Relaxed structures: Fm-3m Na2S(110) on Pnma SnSe(100)

2 cells of Na2S(110) on 3 of SnSe(100), with [1-10] along [001]; the film is strained by +0.6% and −4.8% in the plane and +1.4% along its normal. The learned potential PET-MAD placed the film on the substrate, for up to three pairs of terminations. DFT then relaxed up to 6 Å on each side of the interface, with the rest of the substrate held and the rest of the film rigid, and the same atoms of each slab alone.

The interface (32 Na, 16 S, 24 Se and 24 Sn atoms), relaxed in r2SCAN+rVV10:
96
Lattice="0 4.6081 0 -12.3366 0 0 0 0 53.76" pbc="T T F"
Sn -9.268 4.126 7.267
Sn -5.156 4.126 7.267
Sn -1.044 4.126 7.267
Se -11.324 2.27 7.572
Se -7.212 2.27 7.572
Se -3.1 2.27 7.572
Se -9.27 4.575 9.969
Se -5.158 4.575 9.969
Se -1.046 4.575 9.969
Sn -11.327 1.81 10.272
Sn -7.215 1.81 10.272
Sn -3.103 1.81 10.272
Sn -9.252 2.869 13.031
Sn -5.14 2.869 13.031
Sn -1.028 2.869 13.031
Se -11.309 0.089 13.367
Se -7.196 0.089 13.367
Se -3.084 0.089 13.367
Se -9.252 2.393 15.756
Se -5.14 2.393 15.756
Se -1.028 2.393 15.756
Sn -11.309 0.565 16.091
Sn -7.196 0.565 16.091
Sn -3.084 0.565 16.091
Sn -9.252 4.043 18.774
Sn -5.14 4.043 18.774
Sn -1.028 4.043 18.774
Se -11.309 2.216 19.11
Se -7.196 2.216 19.11
Se -3.084 2.216 19.11
Se -9.252 4.519 21.499
Se -5.14 4.519 21.499
Se -1.028 4.519 21.499
Sn -11.309 1.739 21.834
Sn -7.196 1.739 21.834
Sn -3.084 1.739 21.834
Sn -5.2 2.968 24.516
Sn -0.955 2.967 24.516
Se -11.285 0.194 24.803
Se -7.209 0.194 24.803
Sn -9.246 2.986 24.758
Se -3.077 0.158 24.882
Se -5.117 2.462 27.284
Se -1.035 2.462 27.285
Sn -3.076 0.609 27.515
Sn -11.383 0.561 27.708
Sn -7.105 0.562 27.709
Se -9.244 2.469 27.705
Na -4.698 3.058 30.183
Na -1.46 3.054 30.186
Na -10.765 3.022 30.308
Na -7.731 3.026 30.31
S -12.258 0.734 30.432
S -6.238 0.737 30.432
S -3.08 3.041 32.544
Na -4.62 0.738 32.628
Na -1.541 0.737 32.627
Na -10.767 0.726 32.689
Na -7.731 0.726 32.688
S -9.249 3.031 32.651
S -12.333 0.73 34.962
S -6.165 0.73 34.962
Na -10.791 3.034 34.962
Na -7.707 3.034 34.962
Na -4.623 3.034 34.962
Na -1.539 3.034 34.962
Na -10.791 0.73 37.284
Na -7.707 0.73 37.284
Na -4.623 0.73 37.284
Na -1.539 0.73 37.284
S -9.249 3.034 37.284
S -3.081 3.034 37.284
S -12.333 0.73 39.607
S -6.165 0.73 39.607
Na -10.791 3.034 39.607
Na -7.707 3.034 39.607
Na -4.623 3.034 39.607
Na -1.539 3.034 39.607
Na -10.791 0.73 41.929
Na -7.707 0.73 41.929
Na -4.623 0.73 41.929
Na -1.539 0.73 41.929
S -9.249 3.034 41.929
S -3.081 3.034 41.929
Na -10.781 3.034 44.23
Na -7.721 3.033 44.232
Na -4.613 3.034 44.23
Na -1.553 3.033 44.232
S -12.334 0.73 44.285
S -6.166 0.73 44.285
Na -10.693 0.731 46.506
Na -7.814 0.731 46.505
Na -4.525 0.731 46.506
Na -1.646 0.731 46.505
S -9.251 3.035 46.512
S -3.083 3.035 46.512

The strained slab of Fm-3m Na2S(110) alone (32 Na and 16 S atoms), relaxed in r2SCAN+rVV10:
48
Lattice="0 4.6081 0 -12.3366 0 0 0 0 30.24" pbc="T T F"
S -6.167 0.722 7.053
S 0 0.727 7.054
Na -10.898 3.031 7.06
Na -7.608 3.026 7.062
Na -4.729 3.026 7.06
Na -1.442 3.034 7.059
Na -10.808 0.725 9.334
Na -7.695 0.724 9.334
Na -4.638 0.722 9.334
Na -1.529 0.725 9.335
S -9.249 3.029 9.282
S -3.082 3.027 9.281
S -12.332 0.724 11.637
S -6.164 0.724 11.637
Na -10.79 3.028 11.637
Na -7.706 3.028 11.637
Na -4.622 3.028 11.637
Na -1.538 3.028 11.637
Na -10.79 0.724 13.96
Na -7.706 0.724 13.96
Na -4.622 0.724 13.96
Na -1.538 0.724 13.96
S -9.248 3.028 13.96
S -3.08 3.028 13.96
S -12.332 0.724 16.282
S -6.164 0.724 16.282
Na -10.79 3.028 16.282
Na -7.706 3.028 16.282
Na -4.622 3.028 16.282
Na -1.538 3.028 16.282
Na -10.79 0.724 18.604
Na -7.706 0.724 18.604
Na -4.622 0.724 18.604
Na -1.538 0.724 18.604
S -9.248 3.028 18.604
S -3.08 3.028 18.604
Na -10.781 3.028 20.905
Na -7.721 3.027 20.907
Na -4.612 3.028 20.905
Na -1.552 3.027 20.907
S -12.334 0.724 20.96
S -6.165 0.724 20.96
Na -10.693 0.725 23.181
Na -7.814 0.725 23.18
Na -4.524 0.725 23.181
Na -1.646 0.725 23.18
S -9.251 3.029 23.188
S -3.083 3.029 23.188
